Relaxed crystal structures

Mg3Ti2O7 (Cmc21), relaxed in r2SCAN:
{"group": "Cmc2_1", "cell": {"a": 17.729, "b": 5.131, "c": 5.316}, "sites": [["Mg", "4a", 0, 0.2411, 0], ["Mg", "8b", 0.1945, 0.2566, 0.1171], ["Ti", "8b", 0.1061, 0.2579, 0.5587], ["O", "4a", 0, 0.1358, 0.6073], ["O", "8b", 0.0798, 0.422, 0.2179], ["O", "8b", 0.1324, 0.0626, 0.8476], ["O", "8b", 0.2062, 0.3721, 0.4913]]}

Mg2TiO2(BO3) (Pbam), relaxed in r2SCAN:
{"group": "Pbam", "cell": {"a": 9.263, "b": 12.38, "c": 3.049}, "sites": [["Mg", "2a", 0, 0, 0], ["Mg", "2d", 0, 0.5, 0.5], ["Mg", "4g", 0.0057, 0.2816, 0], ["Ti", "4h", 0.2408, 0.1152, 0.5], ["B", "4h", 0.2232, 0.8604, 0.5], ["O", "4g", 0.1103, 0.1422, 0], ["O", "4g", 0.1145, 0.5784, 0], ["O", "4h", 0.1283, 0.3583, 0.5], ["O", "4h", 0.1463, 0.9567, 0.5], ["O", "4h", 0.1461, 0.7643, 0.5]]}

Li2MgTiO4 (I-4m2), relaxed in r2SCAN:
{"group": "I-4m2", "cell": {"a": 4.033, "c": 8.719}, "sites": [["Li", "2a", 0, 0, 0], ["Li", "2c", 0, 0.5, 0.25], ["Mg", "2b", 0, 0, 0.5], ["Ti", "2d", 0, 0.5, 0.75], ["O", "4e", 0, 0, 0.2585], ["O", "4f", 0, 0.5, 0.5306]]}

Li2MgTiO4 (C2), relaxed in r2SCAN:
{"group": "C2", "cell": {"a": 5.719, "b": 5.723, "c": 5.201, "beta": 123.28}, "sites": [["Li", "2a", 0, 0, 0], ["Mg", "2a", 0, 0.4993, 0], ["Li", "2b", 0, 0.254, 0.5], ["Ti", "2b", 0, 0.7664, 0.5], ["O", "4c", 0.2549, 0.9975, 0.5165], ["O", "4c", 0.2803, 0.2473, 0.0607]]}

Bi2MgTiO6 (P21/c), relaxed in r2SCAN:
{"group": "P2_1/n", "cell": {"a": 5.44, "b": 5.672, "c": 7.812, "beta": 90.29}, "sites": [["Bi", "4e", 0.9919, 0.0472, 0.2515], ["Mg", "2b", 0.5, 0, 0], ["Ti", "2c", 0.5, 0, 0.5], ["O", "4e", 0.0977, 0.4706, 0.2434], ["O", "4e", 0.7021, 0.3109, 0.0454], ["O", "4e", 0.6848, 0.2921, 0.4507]]}

Ho2MgTiO6 (P21/c), relaxed in r2SCAN:
{"group": "P2_1/c", "cell": {"a": 5.257, "b": 5.57, "c": 9.215, "beta": 124.42}, "sites": [["Ho", "4e", 0.229, 0.0682, 0.7481], ["Mg", "2a", 0, 0, 0], ["Ti", "2d", 0.5, 0, 0.5], ["O", "4e", 0.143, 0.188, 0.4435], ["O", "4e", 0.2524, 0.7034, 0.4371], ["O", "4e", 0.3726, 0.0435, 0.2567]]}
